Relaxed structures from a DFT study of Sb substituting for Si at the coincidence interface of Si-terminated CoSi2(111) with Ru(0001)

They can include metastable forms and reference structures, such as a clean host or a free molecule. Learned potentials proposed many of the starting structures, and made any amorphous part.

A periodic cell (Co35Ru52SbSi69), relaxed in r2SCAN with the first 34 atoms held:
157
Lattice="9.3964 3.255 0 -7.5171 6.51 0 5.6379 -1.085 23.7908" pbc="T T T"
Ru 3.912 2.855 18.976
Ru 2.38 4.944 18.976
Ru 4.955 5.226 18.976
Ru 8.289 0.727 19.127
Ru 1.214 2.445 19.085
Ru 6.659 3.095 19.085
Ru 12.126 3.571 19.127
Ru 7.745 5.472 19.127
Ru 3.374 7.486 19.085
Ru 5.478 0.576 19.239
Ru -0.377 4.727 19.239
Ru 6.146 7.722 19.239
Ru 9.387 3.257 19.702
Si 7.393 1.989 21.032
Si 11.482 2.164 21.032
Si -1.889 5.427 21.043
Si 9.285 5.617 21.032
Si 3.792 1.95 21.06
Si 1.656 5.5 21.06
Si 5.798 5.575 21.06
Co 3.749 4.342 21.362
Co 9.461 1.158 21.522
Co 7.531 4.242 21.522
Co 11.167 4.371 21.522
Co 5.596 1.034 21.928
Co -0.04 4.396 21.928
Co 5.69 7.596 21.928
Si 1.897 3.27 22.482
Si 5.603 3.274 22.482
Si 9.387 3.257 22.494
Si 3.747 6.482 22.482
Si 7.528 0.05 22.628
Si 13.093 3.25 22.628
Si 7.539 6.47 22.628
Si -1.888 5.422 0.12
Si 3.772 2.18 0.167
Si 1.871 5.399 0.167
Si 5.608 5.435 0.167
Si -0.011 2.166 0.361
Si -5.646 5.424 0.361
Si -0.007 8.673 0.36
Co -3.723 4.324 0.967
Co 3.751 4.335 0.955
Co -0.021 4.38 0.966
Co -1.92 7.555 0.968
Co 1.913 1.106 1.071
Co 7.465 4.357 1.069
Co 1.872 7.541 1.069
Si 5.597 3.223 1.772
Si 9.387 3.248 1.799
Si -1.874 3.274 1.798
Si 1.867 3.288 1.769
Si -3.753 6.476 1.805
Si -0.037 6.501 1.803
Si 3.785 6.487 1.772
Si 1.885 1.071 3.349
Si -3.763 4.328 3.296
Si -0.005 4.331 3.294
Si 3.756 4.33 3.276
Si 7.505 4.334 3.347
Si -1.89 7.578 3.296
Si 1.869 7.572 3.347
Co 5.618 3.242 4.059
Co 9.391 3.238 4.072
Co -1.89 3.253 4.086
Co 1.889 3.251 4.055
Co -3.753 6.492 4.098
Co -0.016 6.483 4.094
Co 3.755 6.484 4.061
Si 0 2.161 4.787
Si 7.502 2.151 4.796
Si 3.756 8.655 4.81
Si 3.754 2.154 4.865
Si -1.887 5.406 4.875
Si 1.875 5.404 4.859
Si 5.627 5.41 4.852
Si 1.907 3.238 6.345
Si 9.392 3.226 6.343
Si 5.614 3.252 6.344
Si -1.923 3.256 6.375
Si 0.004 6.435 6.378
Si -3.735 6.509 6.384
Si 3.739 6.473 6.352
Co 7.465 2.1 7.072
Co -0.003 2.199 7.055
Co 3.79 8.641 7.095
Co 3.783 2.179 7.205
Co -1.886 5.401 7.199
Co 1.89 5.361 7.191
Co 5.585 5.41 7.181
Si 7.512 4.299 7.74
Si 1.884 1.058 7.807
Si 1.878 7.57 7.809
Si 5.599 1.049 7.986
Si -0.001 4.346 8.001
Si 3.736 4.309 8.016
Si 5.644 7.563 7.987
Si 0.04 2.106 9.238
Si 7.463 2.034 9.315
Si 3.809 8.683 9.34
Si 5.539 5.34 9.432
Si -1.886 5.462 9.446
Si 3.765 2.191 9.5
Si 1.922 5.417 9.476
Co 7.57 4.147 9.934
Co 1.905 7.655 10.04
Co 1.827 1.083 10.06
Co 0.03 4.514 10.432
Co 5.667 7.591 10.386
Co 5.557 0.996 10.474
Co 3.763 4.335 10.619
Si 1.709 3.108 10.92
Si 5.863 3.167 10.932
Si 3.689 6.73 10.932
Si 3.543 -0.003 10.959
Si 9.411 3.245 10.955
Sb 7.618 6.246 10.972
Si 0.13 6.716 10.983
Ru -1.888 5.489 12.42
Ru 7.872 3.957 12.738
Ru 2.018 8.113 12.747
Ru 1.359 0.974 12.755
Ru 4.117 1.204 12.91
Ru 6.725 1.459 12.872
Ru -0.164 3.242 12.943
Ru 0.844 5.603 12.932
Ru 4.759 8.381 12.875
Ru 2.544 3.467 13.018
Ru 5.123 3.75 13.016
Ru 3.58 5.836 13.026
Ru 6.203 6.249 13.028
Ru 2.737 0.248 14.922
Ru 5.505 0.456 14.947
Ru 6.707 3.02 14.941
Ru 9.384 3.265 14.87
Ru 7.807 5.519 14.935
Ru 0.703 7.273 14.925
Ru 3.419 7.575 14.945
Ru 1.139 2.444 14.962
Ru 3.924 2.706 15.029
Ru -0.497 4.783 14.979
Ru 2.244 5.019 15.039
Ru 6.22 7.839 14.99
Ru 5.052 5.29 15.059
Ru 9.504 1.726 17.046
Ru 2.42 3.377 16.972
Ru 5.257 3.66 16.977
Ru 7.994 3.923 17.045
Ru 3.566 5.992 16.977
Ru 4.072 1.121 17.058
Ru 6.79 1.428 17.081
Ru -0.301 3.17 17.084
Ru 10.655 4.127 17.053
Ru -1.89 5.437 17.139
Ru 0.794 5.678 17.061
Ru 6.371 6.237 17.06
Ru 4.746 8.446 17.086

A slab (Co35Ru52SbSi69), relaxed in r2SCAN with the first 34 atoms held:
157
Lattice="9.3964 3.255 0 -7.5171 6.51 0 0 0 34.78" pbc="T T F"
Ru 3.912 2.855 12.574
Ru 2.38 4.944 12.574
Ru 4.955 5.226 12.574
Ru -1.651 2.217 12.725
Ru 1.214 2.445 12.683
Ru 6.659 3.095 12.683
Ru -4.788 6.826 12.725
Ru 0.772 7.237 12.725
Ru 3.374 7.486 12.683
Ru -3.25 4.467 12.837
Ru -0.377 4.727 12.837
Ru -2.039 7.086 12.837
Ru 9.387 3.257 13.3
Si -0.111 2.362 14.631
Si -5.432 5.419 14.631
Si -1.889 5.427 14.641
Si -0.124 8.499 14.631
Si 3.792 1.951 14.658
Si 1.656 5.5 14.658
Si 5.798 5.575 14.658
Co 3.749 4.342 14.96
Co 1.771 1.116 15.12
Co 7.531 4.242 15.12
Co 1.944 7.668 15.12
Co -3.706 4.341 15.526
Co -0.04 4.396 15.526
Co -1.921 7.544 15.526
Si 1.897 3.27 16.08
Si 5.603 3.274 16.08
Si 9.387 3.257 16.092
Si 3.747 6.482 16.08
Si -1.857 3.215 16.226
Si -3.821 6.505 16.226
Si 0.011 6.56 16.226
Ru 1.298 0.908 6.505
Ru -3.038 2.942 6.517
Ru -0.306 3.17 6.52
Ru 2.449 3.412 6.504
Ru 5.206 3.676 6.503
Ru 7.95 3.931 6.504
Ru -4.63 5.183 6.52
Ru -1.886 5.424 6.523
Ru 0.841 5.671 6.517
Ru 3.6 5.933 6.504
Ru -3.463 7.665 6.517
Ru -0.722 7.922 6.519
Ru 2.006 8.181 6.505
Ru -1.592 2.255 8.54
Ru 1.123 2.482 8.517
Ru 3.912 2.736 8.514
Ru 6.674 2.993 8.517
Ru 9.387 3.256 8.533
Ru 2.28 5.003 8.514
Ru 5.059 5.282 8.514
Ru -4.779 6.754 8.539
Ru 0.709 7.266 8.539
Ru 3.455 7.546 8.518
Ru -3.184 4.534 8.562
Ru -0.466 4.75 8.562
Ru -2.012 6.995 8.561
Ru 2.43 3.394 10.542
Ru 5.231 3.674 10.542
Ru 3.588 5.96 10.542
Ru -3.04 2.961 10.634
Ru 0.824 5.664 10.635
Ru -3.448 7.659 10.634
Ru 1.266 0.893 10.66
Ru -0.296 3.168 10.681
Ru 7.978 3.916 10.662
Ru -4.642 5.178 10.681
Ru -1.888 5.428 10.723
Ru -0.728 7.937 10.682
Ru 2.003 8.217 10.661
Si 3.748 4.343 17.514
Si 1.848 1.096 17.563
Si 7.51 4.319 17.562
Si 1.888 7.611 17.562
Si -3.768 4.336 17.752
Si -0.009 4.347 17.752
Si -1.893 7.598 17.754
Co 1.914 3.243 18.364
Co 5.617 3.306 18.365
Co 9.386 3.256 18.36
Co 3.713 6.477 18.368
Co -1.884 3.21 18.474
Co -3.81 6.527 18.472
Co 0.027 6.539 18.474
Si 0.027 2.156 19.182
Si 3.767 2.193 19.196
Si -5.679 5.4 19.181
Si -1.889 5.425 19.215
Si 1.879 5.398 19.203
Si 5.6 5.432 19.205
Si -0.017 8.72 19.182
Si 1.878 3.25 20.702
Si 5.626 3.265 20.703
Si 9.385 3.255 20.694
Si 3.739 6.506 20.704
Si -1.89 3.254 20.762
Si -3.77 6.51 20.761
Si -0.008 6.512 20.762
Co 0.002 2.162 21.477
Co 3.755 2.175 21.483
Co -5.66 5.42 21.475
Co -1.889 5.426 21.505
Co 1.873 5.412 21.495
Co 5.615 5.428 21.497
Co -0.014 8.692 21.477
Si 1.874 1.081 22.248
Si 7.507 4.345 22.244
Si 1.862 7.591 22.243
Si -3.778 4.34 22.252
Si -0.009 4.331 22.252
Si 3.747 4.334 22.256
Si -1.889 7.6 22.257
Si -0.003 2.167 23.788
Si 3.751 2.168 23.779
Si -5.652 5.423 23.785
Si -1.895 5.425 23.804
Si 1.87 5.416 23.797
Si 5.624 5.42 23.801
Si -0.015 8.681 23.786
Co 7.51 4.34 24.544
Co 1.863 7.589 24.543
Co 1.879 1.082 24.553
Co -3.776 4.337 24.551
Co -0.012 4.336 24.55
Co 3.748 4.327 24.559
Co -1.893 7.597 24.56
Si 1.865 3.249 25.346
Si -1.891 3.251 25.337
Si 5.635 3.252 25.347
Si -0.013 6.503 25.339
Si 3.745 6.503 25.331
Si 1.871 9.76 25.325
Si -3.766 6.501 25.351
Si 1.87 1.081 26.846
Si -3.771 4.339 26.849
Si -0.008 4.335 26.848
Si 7.504 4.335 26.845
Si 1.866 7.59 26.842
Si 3.748 4.336 26.851
Si -1.892 7.591 26.85
Co -0.002 0 27.614
Co -1.89 3.249 27.625
Co 1.851 3.26 27.638
Co 5.649 3.261 27.639
Co -3.771 6.482 27.645
Co -0.02 6.509 27.63
Co 3.747 6.494 27.62
Si -0.03 2.159 28.256
Si -5.668 5.4 28.254
Si -1.876 5.403 28.263
Si 1.861 5.443 28.257
Si 5.633 5.44 28.259
Si 0.016 8.669 28.255
Sb 3.75 2.164 28.843

A slab (Co35Ru52SbSi69), relaxed in r2SCAN with the first 34 atoms held:
157
Lattice="9.3964 3.255 0 -7.5171 6.51 0 0 0 34.78" pbc="T T F"
Ru 3.912 2.855 12.574
Ru 2.38 4.944 12.574
Ru 4.955 5.226 12.574
Ru -1.651 2.217 12.725
Ru 1.214 2.445 12.683
Ru 6.659 3.095 12.683
Ru -4.788 6.826 12.725
Ru 0.772 7.237 12.725
Ru 3.374 7.486 12.683
Ru -3.25 4.467 12.837
Ru -0.377 4.727 12.837
Ru -2.039 7.086 12.837
Ru 9.387 3.257 13.3
Si -0.111 2.362 14.631
Si -5.432 5.419 14.631
Si -1.889 5.427 14.641
Si -0.124 8.499 14.631
Si 3.792 1.951 14.658
Si 1.656 5.5 14.658
Si 5.798 5.575 14.658
Co 3.749 4.342 14.96
Co 1.771 1.116 15.12
Co 7.531 4.242 15.12
Co 1.944 7.668 15.12
Co -3.706 4.341 15.526
Co -0.04 4.396 15.526
Co -1.921 7.544 15.526
Si 1.897 3.27 16.08
Si 5.603 3.274 16.08
Si 9.387 3.257 16.092
Si 3.747 6.482 16.08
Si -1.857 3.215 16.226
Si -3.821 6.505 16.226
Si 0.011 6.56 16.226
Ru 1.298 0.908 6.504
Ru -3.038 2.942 6.516
Ru -0.305 3.17 6.519
Ru 2.45 3.412 6.502
Ru 5.206 3.676 6.502
Ru 7.951 3.931 6.503
Ru -4.63 5.182 6.519
Ru -1.886 5.424 6.522
Ru 0.841 5.671 6.516
Ru 3.6 5.932 6.502
Ru -3.462 7.665 6.516
Ru -0.721 7.922 6.518
Ru 2.006 8.181 6.503
Ru -1.592 2.255 8.539
Ru 1.124 2.482 8.516
Ru 3.912 2.736 8.513
Ru 6.674 2.993 8.516
Ru 9.388 3.256 8.533
Ru 2.28 5.002 8.513
Ru 5.059 5.282 8.513
Ru -4.779 6.754 8.538
Ru 0.71 7.266 8.538
Ru 3.455 7.545 8.517
Ru -3.184 4.534 8.561
Ru -0.465 4.75 8.562
Ru -2.012 6.995 8.56
Ru 2.43 3.393 10.542
Ru 5.231 3.674 10.542
Ru 3.588 5.959 10.542
Ru -3.04 2.961 10.634
Ru 0.824 5.664 10.634
Ru -3.447 7.659 10.634
Ru 1.266 0.893 10.66
Ru -0.296 3.168 10.681
Ru 7.977 3.916 10.661
Ru -4.642 5.178 10.681
Ru -1.888 5.428 10.722
Ru -0.728 7.937 10.682
Ru 2.004 8.217 10.66
Si 3.747 4.342 17.512
Si 1.847 1.096 17.562
Si 7.507 4.319 17.563
Si 1.887 7.611 17.564
Si -3.768 4.337 17.753
Si -0.01 4.345 17.753
Si -1.896 7.598 17.753
Co 1.914 3.241 18.365
Co 5.612 3.304 18.366
Co 9.384 3.256 18.359
Co 3.712 6.477 18.366
Co -1.885 3.21 18.474
Co -3.812 6.529 18.473
Co 0.025 6.539 18.473
Si 0.026 2.156 19.182
Si 3.764 2.191 19.205
Si -5.68 5.4 19.177
Si -1.891 5.425 19.214
Si 1.878 5.396 19.198
Si 5.599 5.431 19.205
Si -0.02 8.72 19.177
Si 1.875 3.247 20.704
Si 5.623 3.267 20.704
Si 9.385 3.255 20.694
Si 3.738 6.505 20.704
Si -1.892 3.252 20.763
Si -3.769 6.511 20.762
Si -0.013 6.511 20.763
Co -0.002 2.16 21.477
Co 3.754 2.175 21.496
Co -5.658 5.419 21.469
Co -1.891 5.423 21.504
Co 1.868 5.409 21.488
Co 5.614 5.428 21.497
Co -0.017 8.695 21.469
Si 1.871 1.078 22.248
Si 7.503 4.343 22.25
Si 1.86 7.591 22.226
Si -3.78 4.34 22.257
Si -0.011 4.329 22.258
Si 3.743 4.336 22.257
Si -1.889 7.6 22.258
Si -0.01 2.168 23.783
Si 3.749 2.165 23.802
Si -5.652 5.419 23.779
Si -1.9 5.416 23.798
Si 1.863 5.41 23.791
Si 5.627 5.42 23.796
Si -0.018 8.685 23.778
Co 1.86 7.587 24.494
Co 1.873 1.074 24.552
Co -3.772 4.341 24.563
Co -0.014 4.323 24.563
Co 3.741 4.33 24.559
Co 7.497 4.342 24.556
Co -1.888 7.594 24.56
Si -0.013 0.068 25.322
Si -0.08 6.46 25.335
Si 3.809 6.465 25.329
Si -1.895 3.25 25.364
Si 1.867 3.242 25.353
Si 5.627 3.248 25.353
Si -3.767 6.505 25.358
Si 1.868 1.074 26.867
Si -3.775 4.336 26.875
Si -0.014 4.334 26.876
Si 3.74 4.333 26.873
Si 7.503 4.334 26.872
Si -1.89 7.591 26.871
Sb 1.863 7.587 26.918
Co 1.87 3.235 27.64
Co 5.615 3.25 27.64
Co -3.765 6.511 27.646
Co -0.011 0.077 27.72
Co -1.894 3.246 27.651
Co -0.088 6.461 27.737
Co 3.815 6.456 27.726
Si -0.018 2.209 28.336
Si 3.746 2.161 28.299
Si -1.933 5.388 28.342
Si 5.667 5.396 28.336
Si 1.859 5.312 28.447
Si -5.561 5.462 28.446
Si -0.1 8.727 28.448
